Relaxed surfaces of Fe2Al9 (P21/c)

Miller indices refer to the conventional cell with roughly a = 6.1 Å, b = 6.3 Å, c = 8.7 Å, beta = 95.2°. A slab's termination, or an adsorbate's site, needn't be the most stable one. Unless it was free, the lattice is the bulk crystal's, which may come from another functional.

A (111) slab (54 Al and 12 Fe atoms, net moment 8.6 μB), relaxed in r2SCAN:
66
Lattice="8.7806 0 0 -4.0292 9.8876 0 0 0 24.9941" pbc="T T F"
Al 1.735 1.335 7.208
Al 3.249 3.519 7.403
Al 0.622 4.11 7.44
Al 1.457 6.662 7.525
Al -0.763 8.845 7.663
Fe -2.96 7.755 7.866
Al -1.118 6.125 8.042
Al 7.31 0.509 8.32
Al 4.639 1.254 8.314
Al 5.06 5.491 8.431
Fe 1.438 8.864 8.557
Fe 0.146 2.177 8.761
Al 6.766 3.165 8.828
Al 3.554 7.709 8.888
Al -3.009 9.785 9.329
Fe 4.488 3.411 9.411
Al 2.652 5.097 9.563
Al 2.333 2.269 9.83
Al 0.079 4.333 10.103
Al 0.696 7.041 10.158
Al -2.341 7.311 10.245
Al -0.348 9.558 10.297
Al 2.3 9.244 10.798
Al -0.508 1.504 10.957
Al 5.911 4.634 11.076
Al 5.22 1.884 11.152
Al 3.682 6.604 11.549
Fe 1.555 5.429 11.74
Al 3.4 3.817 11.779
Al 4.994 8.96 12.059
Al 2.461 1.098 12.431
Al 0.864 3.317 12.497
Fe 5.886 6.674 12.476
Al -1.151 8.261 12.497
Fe 0.593 9.847 12.518
Al -0.733 5.535 12.563
Al 1.485 7.561 12.936
Al 7.109 2.816 13.215
Fe 0.173 1.204 13.254
Al 6.827 0.03 13.445
Al 5.289 4.749 13.842
Al 4.598 1.999 13.918
Al 2.236 5.13 14.037
Al 4.179 7.278 14.196
Al -1.953 6.963 14.697
Al 0.039 9.21 14.749
Al -2.997 9.48 14.836
Al 1.649 2.301 14.892
Al -0.605 4.365 15.164
Al 7.857 1.536 15.431
Fe 6.021 3.222 15.583
Al 0.708 6.736 15.665
Al 2.925 8.812 16.106
Al 3.742 3.469 16.166
Fe 1.582 4.456 16.233
Fe 5.041 7.657 16.437
Al 5.449 1.143 16.564
Al 5.87 5.379 16.681
Al 3.199 6.124 16.674
Al 2.846 0.508 16.953
Fe 0.659 8.766 17.128
Al -1.538 7.676 17.331
Al -3.758 9.859 17.469
Al 1.106 2.523 17.554
Al 7.26 3.114 17.591
Al -0.007 5.298 17.787

A (110) slab (54 Al and 12 Fe atoms, net moment 5.3 μB), relaxed in r2SCAN with the first 22 atoms held:
66
Lattice="8.601 0 0 -0.5398 8.764 0 0 0 26.9323" pbc="T T F"
Al 8.061 4.197 11.448
Al 3.5 7.264 11.79
Al 1.869 3 11.962
Al 1.121 8.709 12.014
Al 7.8 6.693 12.337
Al 6.169 2.478 12.462
Al 4.031 4.58 12.94
Fe 5.33 0.274 12.999
Fe 6.492 4.766 13.113
Al 7.79 0.439 13.192
Al 1.56 5.736 13.484
Al 3.761 1.914 13.637
Al 5.422 6.856 13.79
Al 8.332 3.389 14.083
Fe 0.49 7.826 14.161
Fe 2.191 3.554 14.275
Al 2.95 8.012 14.334
Al 1.352 1.35 14.812
Al 7.782 5.899 14.937
Al 5.652 0.828 15.312
Al 5.86 3.883 15.26
Al 3.482 5.329 15.484
Al 5.854 2.566 7.356
Al 0.116 8.47 7.547
Al 3.007 4.093 7.774
Al -0.074 2.292 7.94
Al 1.234 6.159 8.117
Al 6.254 6.923 8.226
Al 4.659 0.235 8.579
Fe 7.028 0.536 8.585
Fe 5.265 4.606 8.565
Al 7.647 4.685 8.701
Al 2.203 1.557 9.15
Al 3.756 6.386 9.101
Fe 1.138 3.705 9.539
Fe 2.131 8.036 9.7
Al 6.029 2.567 9.844
Al -0.37 7.777 9.948
Al 3.653 3.747 10.237
Al 8.402 1.668 10.573
Al 1.486 5.847 10.749
Al 5.698 5.49 10.898
Al 5.799 8.414 10.865
Al 3.99 1.097 11.126
Al 7.551 8.415 15.918
Al 3.454 2.756 16.147
Al 1.055 4.214 16.408
Al 1.265 7.086 16.362
Al 5.543 6.691 16.496
Al 7.748 2.188 16.639
Al 3.848 0.064 17.008
Al 1.467 1.217 17.413
Fe 4.799 4.563 17.525
Fe 6.365 0.104 17.749
Al 5.296 2.265 17.99
Al 7.113 4.363 18.201
Al 3.224 6.209 18.164
Fe 0.613 3.206 18.594
Al 2.904 3.6 18.699
Fe 1.688 7.938 18.651
Al 7.921 7.89 18.675
Al 0.765 5.609 18.959
Al 5.69 6.482 19.056
Al 7.646 1.61 19.233
Al 3.903 8.526 19.473
Al 1.705 1.275 19.869

A (101) slab (54 Al and 12 Fe atoms, net moment 6.6 μB), relaxed in r2SCAN with the first 25 atoms held:
66
Lattice="6.3262 0 0 0 10.97 0 0 0 27.9445" pbc="T T F"
Al 3.163 10.75 11.364
Fe 2.421 8.56 11.825
Al 1.186 4.891 11.912
Al 1.943 2.041 12.314
Al 0.298 7.515 12.259
Al 3.919 3.88 12.473
Al 0.756 10.234 12.632
Al 5.106 1.103 12.791
Al 3.462 6.599 12.847
Al 4.35 9.223 13.193
Fe 5.584 5.554 13.28
Al 0 3.364 13.741
Fe 0.742 1.174 14.203
Al 1.977 8.474 14.29
Al 2.865 0.129 14.636
Al 1.22 5.624 14.692
Al 5.57 7.464 14.851
Al 2.407 2.847 15.01
Al 4.383 4.687 15.169
Al 6.028 10.182 15.224
Al 5.14 1.837 15.571
Fe 3.905 9.137 15.658
Al 3.163 6.947 16.119
Fe 2.421 4.757 16.581
Al 1.186 1.088 16.667
Fe 2.158 1.134 7.066
Al 1.398 9.437 7.328
Al 6.132 0.56 7.464
Al 0.884 3.123 7.844
Al 2.448 5.617 7.785
Al 3.775 7.9 7.79
Al 3.644 10.542 8.222
Al 4.086 2.255 8.298
Al 4.931 4.808 8.281
Fe 5.621 9.357 8.506
Al 0.042 7.161 8.592
Fe 0.713 5.025 9.284
Al 1.864 1.285 9.573
Al 2.791 3.949 9.978
Al 5.581 0.348 10.113
Al 1.091 9.314 10.069
Al 2.353 6.712 10.251
Al 6.044 3.039 10.442
Al 4.465 8.461 10.459
Fe 3.881 1.957 10.827
Al 5.196 5.719 10.816
Al 0.248 3.712 16.955
Al 1.829 9.22 16.987
Al 3.96 0.043 17.213
Al 0.758 6.404 17.361
Al 5.197 8.352 17.428
Al 3.555 2.807 17.572
Al 4.426 5.459 17.916
Fe 5.629 1.707 18.198
Al 0.023 10.533 18.771
Al 2.089 4.575 19.046
Fe 0.688 8.324 18.971
Al 1.46 1.873 19.229
Al 2.654 7.156 19.453
Al 5.666 3.679 19.596
Al 2.488 9.752 19.688
Al 4.02 0.88 19.787
Al 0.072 6.227 19.999
Al 4.913 8.357 20.161
Fe 4.098 5.433 20.423
Al 3.341 3.126 20.868

A (11-1) slab (54 Al and 12 Fe atoms, net moment 7.1 μB), relaxed in r2SCAN with the first 24 atoms held:
66
Lattice="8.7806 0 0 -3.6939 9.3874 0 0 0 26.1512" pbc="T T F"
Al 4.558 1.794 11.074
Al -1.679 6.487 11.074
Al -3.516 9.205 11.475
Al -0.479 8.88 11.706
Al 2.051 2.113 11.91
Al 3.151 4.68 11.853
Al 0.965 6.428 11.893
Fe 5.368 5.488 12.322
Al 3.676 7.288 12.74
Al -0.488 2.163 12.85
Al 6.158 0.503 12.901
Fe 0.999 4.165 12.89
Fe 3.894 1.215 13.261
Al 5.382 3.217 13.301
Al -1.265 4.878 13.25
Al -2.477 7.48 13.412
Fe 4.612 9.28 13.829
Al 2.842 3.267 14.241
Al 1.742 0.7 14.298
Al 0.234 8.34 14.259
Al 1.679 5.888 14.445
Al 4.715 5.563 14.676
Al 0.335 3.587 15.077
Al 2.879 8.281 15.077
Al -0.098 1.221 7.434
Al 3.844 7.106 7.737
Al 1.236 7.619 7.678
Al 6.235 0.501 7.838
Al 7.022 3.272 7.755
Al 4.75 4.691 7.984
Fe 0.565 3.439 8.394
Al -0.733 5.522 8.641
Al 3.809 0.381 8.906
Fe 5.112 2.449 8.856
Al -2.159 8.114 8.946
Al 2.883 3.098 9.177
Fe 4.464 8.913 9.155
Al 1.872 5.608 9.279
Al 1.053 1.325 9.615
Fe 0.01 7.488 9.729
Al 7.171 1.637 10.062
Al 4.477 6.574 10.252
Al 2.313 8.331 10.274
Al 5.846 4.115 10.442
Al 0.12 3.851 10.739
Al 4.685 1.694 15.52
Al 7.798 1.298 15.682
Al 6.586 3.904 15.841
Al -1.096 6.455 15.787
Al 5.506 8.231 15.87
Fe 1.162 7.239 16.385
Al -0.639 9.145 16.646
Fe 5.55 5.96 16.885
Al 3.306 6.453 17.038
Fe -0.297 3.009 17.247
Al 2.013 2.501 17.334
Al 0.968 5.034 17.317
Al 4.366 3.991 17.508
Al 1.935 9.132 17.532
Fe 4.135 1.616 17.889
Al 0.003 0.794 18.14
Al 6.439 2.194 18.085
Al -1.568 4.882 18.184
Al -0.118 7.235 18.427
Al -2.779 7.689 18.378
Al 2.551 0.31 19.183

A (102) slab (72 Al and 16 Fe atoms, net moment 4.3 μB), relaxed in r2SCAN:
88
Lattice="6.3262 0 0 0 15.5196 0 0 0 27.7524" pbc="T T F"
Al 0.841 7.284 7.183
Al 2.322 15.044 7.183
Al 3.825 1.463 7.935
Al 5.664 9.223 7.935
Al 1.46 2.874 7.958
Al 1.703 10.634 7.958
Al 6.322 0.404 8.433
Al 3.167 8.163 8.433
Fe 2.235 5.872 8.52
Fe 0.928 13.632 8.52
Al 3.795 3.993 8.586
Al 5.694 11.753 8.586
Al 0.02 4.936 8.701
Al 3.143 12.696 8.701
Fe 5.674 2.619 8.997
Fe 3.815 10.379 8.997
Al 0.729 7.336 9.905
Al 2.434 15.095 9.905
Al 4.192 6.219 10.089
Al 5.298 13.979 10.089
Al 4.547 1.144 10.639
Al 1.004 1.969 10.581
Al 4.942 8.904 10.639
Al 2.159 9.729 10.581
Al 1.895 5.018 10.877
Al 1.268 12.778 10.877
Al 5.496 3.938 11.108
Al 3.993 11.698 11.108
Fe 2.465 0.777 11.981
Fe 0.698 8.537 11.981
Al 2.821 7.398 12.078
Al 0.342 15.158 12.078
Al 3.141 2.981 12.195
Al 0.022 10.741 12.195
Al 5.957 6.359 12.31
Al 3.532 14.119 12.31
Fe 3.824 5.203 12.374
Fe 5.666 12.963 12.374
Al 0.754 2.104 13.311
Al 2.409 9.864 13.311
Al 4.34 1.006 13.501
Al 5.149 8.766 13.501
Al 1.861 4.821 13.774
Al 1.302 12.58 13.774
Al 5.025 3.802 13.978
Al 4.465 11.562 13.978
Al 1.177 7.617 14.251
Al 1.986 15.377 14.251
Al 3.917 6.519 14.442
Al 5.572 14.279 14.442
Al 2.794 2.264 15.442
Fe 0.661 3.42 15.378
Al 0.369 10.024 15.442
Fe 2.502 11.18 15.378
Al 6.304 5.642 15.558
Al 3.185 13.402 15.558
Al 5.984 1.225 15.674
Al 3.506 8.985 15.674
Fe 3.861 0.086 15.771
Fe 5.628 7.846 15.771
Al 2.333 4.685 16.644
Al 0.83 12.445 16.644
Al 5.058 3.605 16.875
Al 4.431 11.365 16.875
Al 1.384 7.479 17.114
Al 1.779 15.239 17.114
Al 4.167 6.654 17.172
Al 5.322 14.413 17.172
Al 1.029 2.403 17.663
Al 2.135 10.163 17.663
Al 3.893 1.287 17.847
Al 5.597 9.047 17.847
Fe 2.511 6.004 18.756
Fe 0.652 13.764 18.756
Al 3.183 3.687 19.051
Al 6.306 11.446 19.051
Fe 5.398 2.751 19.232
Al 0.632 4.63 19.166
Fe 4.091 10.511 19.232
Al 2.531 12.389 19.166
Al 0.004 0.46 19.32
Al 3.159 8.219 19.32
Al 4.623 5.749 19.794
Al 0.662 7.159 19.817
Al 4.866 13.509 19.794
Al 2.501 14.919 19.817
Al 4.004 1.339 20.57
Al 5.485 9.098 20.57

A (011) slab (54 Al and 12 Fe atoms, net moment 2.6 μB), relaxed in r2SCAN with the first 27 atoms held:
66
Lattice="6.0891 0 0 0.7625 10.6497 0 0 0 28.9456" pbc="T T F"
Fe 4.742 8.38 11.434
Al 2.338 2.072 11.608
Al 4.395 0.176 11.697
Al 1.313 4.875 12.159
Al 5.42 2.585 12.374
Al 0.67 8.689 12.699
Al 4.776 6.399 12.914
Al 0.932 0.449 13.376
Al 3.751 9.202 13.465
Fe 1.347 2.894 13.639
Al 3.37 4.231 13.946
Al 2.383 6.851 14.097
Al 3.325 1.446 14.156
Al 6.377 4.813 14.661
Fe 1.728 9.101 14.833
Al 5.708 2.191 15.081
Al 6.089 7.516 15.081
Fe 4.361 5.931 15.329
Al 5.801 10.219 15.501
Al 2.001 2.936 16.006
Al 3.706 8.181 16.065
Al 1.957 0.151 16.217
Fe 3.98 1.488 16.523
Al 2.338 5.83 16.697
Al 4.395 3.933 16.786
Al 1.313 8.633 17.248
Al 5.42 6.343 17.464
Al 1.233 1.317 7.351
Al 6.072 10.256 7.648
Al 4.97 2.498 7.891
Al 6.181 5.183 7.923
Al 1.709 7.418 8.406
Fe 2.083 9.795 8.548
Al 3.771 5.702 8.607
Al 3.209 0.571 8.992
Al 2.499 3.177 8.954
Al 4.12 8.462 9.006
Fe 1.717 5.349 9.654
Al 0.376 1.003 9.9
Al 6.198 3.652 10.047
Al 6.509 9.019 10.077
Fe 4.391 2.175 10.273
Al 5.766 6.424 10.421
Al 3.733 4.416 10.997
Al 2.768 9.747 10.969
Al 2.711 7.031 11.134
Al 5.923 1.796 17.867
Al 4.829 10.219 18.057
Al 2.895 2.281 18.475
Al 0.919 4.202 18.473
Fe 1.353 6.632 18.739
Al 3.402 7.967 18.98
Al 2.303 10.572 19.049
Al 3.374 5.206 19.168
Al 6.326 8.537 19.714
Fe 0.983 2.17 19.93
Al 5.711 5.913 20.143
Fe 4.365 9.688 20.431
Al 5.434 0.57 20.537
Al 5.265 3.315 20.874
Al 2.732 1.08 21.097
Al 2.041 6.54 21.102
Al 2.226 3.697 21.171
Al 2.267 9.201 21.384
Fe 4 5.233 21.666
Al 4.419 7.676 21.698

A (10-2) slab (54 Al and 12 Fe atoms, net moment 11 μB), relaxed in r2SCAN:
66
Lattice="6.3262 0 0 0 14.2729 0 0 0 25.1048" pbc="T T F"
Al 3.726 1.325 7.441
Al 3.338 13.022 7.533
Al 6.018 5.964 7.625
Al 2.566 10.524 7.672
Al 0.403 3.335 7.789
Al 4.217 4.081 8.222
Al 1.174 0.812 8.337
Al 1.976 8.024 8.403
Al 5.116 11.233 8.356
Fe 5.4 13.89 8.481
Fe 3.906 6.558 8.555
Al 5.272 8.452 8.778
Al 1.056 12.412 8.825
Al 1.933 5.195 8.917
Fe 2.421 2.712 9.047
Fe 0.744 9.962 9.152
Al 4.652 1.715 9.66
Al 5.45 5.717 10.265
Al 3.946 13.064 10.254
Al 0.466 3.304 10.434
Al 2.685 10.637 10.353
Al 3.111 7.065 10.665
Al 0.069 14.235 10.686
Al 2.431 1.281 11.149
Al 3.432 3.887 11.103
Al 0.72 8.46 11.138
Al 5.997 11.046 11.068
Al 1.164 5.752 12.118
Al 4.374 9.027 12.098
Al 2.027 12.937 12.139
Al 5.174 1.899 12.196
Fe 3.927 11.484 12.2
Fe 5.572 4.362 12.297
Fe 2.409 7.645 12.808
Fe 0.764 0.522 12.904
Al 2.011 10.108 12.909
Al 1.21 2.98 13.007
Al 4.327 6.255 12.987
Al 5.19 13.342 12.965
Al 2.833 0.961 14.036
Al 3.883 3.547 13.967
Al 0.269 8.119 14.002
Al 5.594 10.725 13.956
Al 6.274 4.941 14.44
Al 3.232 12.045 14.419
Al 3.629 8.703 14.671
Al 5.848 1.369 14.752
Al 2.287 6.29 14.84
Al 0.783 13.216 14.85
Al 1.489 10.291 15.445
Fe 3.907 2.045 15.953
Fe 5.584 9.294 16.058
Al 5.096 6.811 16.187
Al 2.109 3.555 16.326
Al 4.219 13.868 16.28
Fe 0.743 5.448 16.55
Fe 2.237 12.39 16.623
Al 1.953 0.774 16.749
Al 5.139 3.983 16.702
Al 4.337 11.194 16.767
Al 1.054 7.926 16.883
Al 3.566 8.672 17.316
Al 5.729 1.483 17.433
Al 2.855 6.042 17.48
Al 0.175 13.258 17.571
Al 0.562 10.681 17.664

A (11-1) slab (108 Al and 24 Fe atoms, net moment 8.4 μB), relaxed in r2SCAN:
132
Lattice="10.677 0 0 2.3106 15.4401 0 0 0 26.1512" pbc="T T F"
Al 5.53 0.542 7.03
Al 7.592 8.273 7.537
Al 3.106 10.142 7.687
Al 10.415 15.245 7.745
Al 7.421 2.371 7.827
Al 3.915 7.626 7.779
Al 10.079 2.347 7.936
Al 5.746 10.114 7.855
Al 8.504 10.793 7.851
Al 2.213 5.688 8.036
Al 8.57 13.445 7.996
Al 2.098 2.918 8.095
Fe 3.634 1.167 8.293
Fe 9.788 8.855 8.438
Al 1.425 0.256 8.508
Al 4.729 3.211 8.507
Al 10.413 6.565 8.617
Al 11.047 10.963 8.572
Al 6.089 14.298 8.565
Al 4.431 12.195 8.791
Fe 11.101 4.355 8.911
Al 8.683 4.453 8.885
Fe 6.827 12.082 8.877
Al 6.183 5.756 9.025
Al 2.111 13.558 9.112
Fe 9.83 0.347 9.216
Fe 5.79 8.011 9.195
Al 1.594 8.654 9.26
Al 5.788 1.073 9.606
Fe 2.414 11.244 9.701
Fe 6.65 3.575 9.783
Al 8.193 7.429 9.8
Al 7.15 9.903 10.1
Al 0.47 2.217 10.318
Al 3.754 6.945 10.32
Al 4.274 9.68 10.286
Al 10.237 14.635 10.288
Al 8.43 1.969 10.412
Al 8.623 12.314 10.436
Al 2.121 4.577 10.528
Al 3.267 1.542 10.592
Al 9.956 9.435 10.761
Al 4.85 4.491 11.024
Al 5.965 12.172 11.037
Al 11.324 12.178 10.984
Al 10.167 4.563 11.12
Al 2.314 15.203 11.422
Al 6.301 7.585 11.555
Al 7.534 4.818 11.719
Al 3.314 12.434 11.673
Al 1.506 7.228 11.928
Al 1.975 9.922 11.857
Al 5.085 14.617 11.877
Al 8.073 14.951 11.946
Al 6.176 2.285 11.96
Al 9.367 6.962 12.084
Fe 3.211 5.604 12.306
Fe 9.724 13.286 12.279
Al 8.206 0.244 12.776
Fe 4.138 1.048 12.782
Al 1.663 1.476 12.838
Al 9.836 2.577 12.885
Al 3.941 7.977 12.867
Fe 10.654 8.827 12.917
Al 8.152 9.227 12.909
Al 5.627 10.251 12.859
Al 7.714 12.194 13.242
Fe 5.212 12.594 13.235
Al 3.72 3.404 13.266
Al 1.216 4.505 13.313
Al 10.239 11.17 13.292
Al 11.925 13.444 13.284
Fe 9.418 4.933 13.369
Al 5.349 5.737 13.375
Fe 10.345 0.378 13.845
Fe 6.143 8.136 13.872
Al 6.499 14.46 14.067
Al 7.379 3.697 14.192
Al 7.793 6.471 14.205
Al 3.684 14.193 14.223
Al 10.782 6.805 14.274
Al 3.214 11.5 14.294
Al 6.022 1.164 14.432
Al 1.875 8.988 14.478
Al 9.566 13.837 14.596
Al 2.875 6.219 14.729
Al 3.389 1.418 15.031
Al 8.706 1.49 15.127
Al 9.901 9.249 15.114
Al 4.542 9.243 15.168
Al 5.91 11.987 15.391
Al 0.757 1.405 15.623
Al 10.289 4.44 15.559
Al 5.125 4.012 15.739
Al 7.243 9.107 15.715
Al 2.409 3.765 15.834
Al 12.112 14.477 15.831
Al 5.629 6.787 15.863
Al 11.592 11.741 15.865
Al 8.716 11.519 16.051
Fe 6.906 2.406 16.368
Al 7.673 13.992 16.351
Al 7.768 4.908 16.545
Fe 2.776 10.177 16.45
Fe 3.726 5.634 16.935
Al 3.595 12.767 16.891
Al 3.079 7.864 17.039
Fe 10.076 13.411 16.956
Al 7.372 0.225 17.126
Fe 2.454 1.626 17.24
Al 4.873 1.528 17.266
Fe 9.039 9.339 17.275
Al 11.435 9.226 17.36
Al 5.454 14.857 17.534
Al 8.827 2.771 17.644
Al 1.454 5.726 17.643
Al 9.777 7.123 17.586
Al 4.819 10.458 17.58
Fe 6.078 12.566 17.713
Fe 9.922 4.814 17.858
Al 0.665 0.293 18.115
Al 0.781 3.063 18.056
Al 3.477 3.635 18.216
Al 7.297 7.976 18.155
Al 6.135 3.61 18.325
Al 7.362 10.629 18.3
Al 10.12 11.307 18.296
Al 5.451 6.177 18.406
Al 11.951 13.795 18.372
Al 2.083 11.279 18.464
Al 8.274 13.148 18.614
Al 8.026 5.439 19.122

A (101) slab (108 Al and 24 Fe atoms, net moment 12.7 μB), relaxed in r2SCAN:
132
Lattice="10.97 0 0 0 12.6525 0 0 0 28.4061" pbc="T T F"
Al 0.07 12.436 7.07
Fe 8.565 5.367 7.517
Fe 8.717 11.674 7.518
Al 5.866 4.598 7.819
Al 5.881 10.897 7.805
Al 7.954 9.328 7.913
Al 7.964 3.052 7.957
Al 2.099 5.576 8.229
Al 2.315 11.824 8.163
Al 4.415 0.686 8.257
Al 10.538 4.038 8.289
Al 4.366 6.946 8.291
Al 10.481 10.117 8.342
Al 7.008 0.521 8.484
Al 1.291 1.718 8.722
Al 7.018 6.825 8.718
Al 1.327 8.054 8.744
Al 9.692 7.28 8.758
Al 9.582 1.049 8.864
Fe 5.826 2.475 8.979
Fe 5.838 8.802 8.984
Al 3.624 3.209 9.073
Al 3.637 9.49 9.125
Fe 1.472 3.854 9.721
Fe 1.489 10.199 9.737
Al 8.707 5.025 10.035
Al 8.669 11.37 10.004
Al 0.368 12.245 10.343
Al 0.404 5.952 10.405
Al 7.745 2.383 10.597
Al 5.762 4.26 10.557
Al 7.782 8.751 10.588
Al 5.773 10.585 10.554
Al 3.163 5.533 10.723
Al 3.133 11.859 10.748
Al 10.454 2.87 10.907
Al 10.475 9.177 10.947
Al 4.938 1.342 10.958
Al 4.927 7.665 10.962
Fe 9.386 0.697 11.301
Al 2.192 2.031 11.268
Fe 9.374 7.028 11.279
Al 2.204 8.36 11.288
Al 7.197 6.318 11.86
Al 7.205 12.63 11.882
Al 1.31 4.322 12.333
Fe 5.011 5.596 12.313
Al 1.306 10.663 12.348
Fe 5 11.928 12.296
Al 3.955 3.481 12.748
Al 9.486 5.049 12.737
Al 3.959 9.795 12.74
Al 9.487 11.354 12.719
Al 0.326 0.769 12.89
Al 0.331 7.093 12.904
Al 6.701 3.92 13.114
Al 6.685 10.241 13.122
Al 3.016 0.291 13.344
Al 8.527 1.87 13.289
Al 3.027 6.618 13.339
Al 8.525 8.202 13.271
Al 5.669 1.188 13.663
Fe 1.962 2.436 13.729
Al 5.679 7.512 13.668
Fe 1.963 8.766 13.737
Al 10.75 3.163 14.203
Al 10.75 9.489 14.203
Fe 8.568 3.89 14.678
Al 4.861 5.138 14.743
Fe 8.567 10.213 14.669
Al 4.852 11.467 14.738
Al 2.003 4.456 15.117
Al 7.515 6.035 15.062
Al 2.005 10.777 15.135
Al 7.503 12.361 15.067
Al 3.83 2.406 15.292
Al 3.846 8.738 15.284
Al 10.205 5.558 15.516
Al 10.199 11.886 15.502
Al 1.045 1.277 15.669
Al 6.575 2.846 15.658
Al 1.044 7.625 15.687
Al 6.572 9.183 15.666
Fe 5.519 0.73 16.093
Al 9.22 2.005 16.073
Fe 5.53 7.051 16.11
Al 9.225 8.315 16.058
Al 3.333 0.008 16.546
Al 3.326 6.349 16.524
Al 8.339 4.295 17.138
Fe 1.144 5.629 17.105
Al 8.327 10.619 17.118
Fe 1.157 11.951 17.128
Al 5.592 4.984 17.448
Al 5.604 11.314 17.444
Al 0.077 3.456 17.499
Al 0.055 9.801 17.459
Al 7.368 0.793 17.683
Al 7.397 7.12 17.658
Al 4.768 2.066 17.849
Al 2.785 3.943 17.809
Al 2.749 10.228 17.818
Al 4.758 8.393 17.852
Al 10.126 0.375 18.001
Al 10.163 6.734 18.063
Al 1.824 1.301 18.372
Al 1.861 7.609 18.402
Fe 9.058 2.472 18.685
Fe 9.041 8.779 18.669
Al 6.906 3.117 19.333
Al 6.894 9.489 19.281
Fe 4.705 3.851 19.427
Fe 4.692 10.176 19.422
Al 0.949 5.278 19.542
Al 0.838 11.698 19.649
Al 9.24 4.608 19.684
Al 9.204 10.924 19.662
Al 3.513 12.153 19.688
Al 3.523 5.805 19.922
Al 10.962 2.288 20.117
Al 6.116 5.64 20.149
Al 0.05 8.862 20.064
Al 6.165 12.033 20.115
Al 8.432 0.75 20.177
Al 8.216 7.155 20.243
Al 2.566 3.274 20.449
Al 2.576 9.65 20.493
Al 4.664 1.728 20.587
Al 4.65 8.082 20.601
Fe 1.965 0.959 20.889
Fe 1.814 7.305 20.888
Al 10.46 6.543 21.336
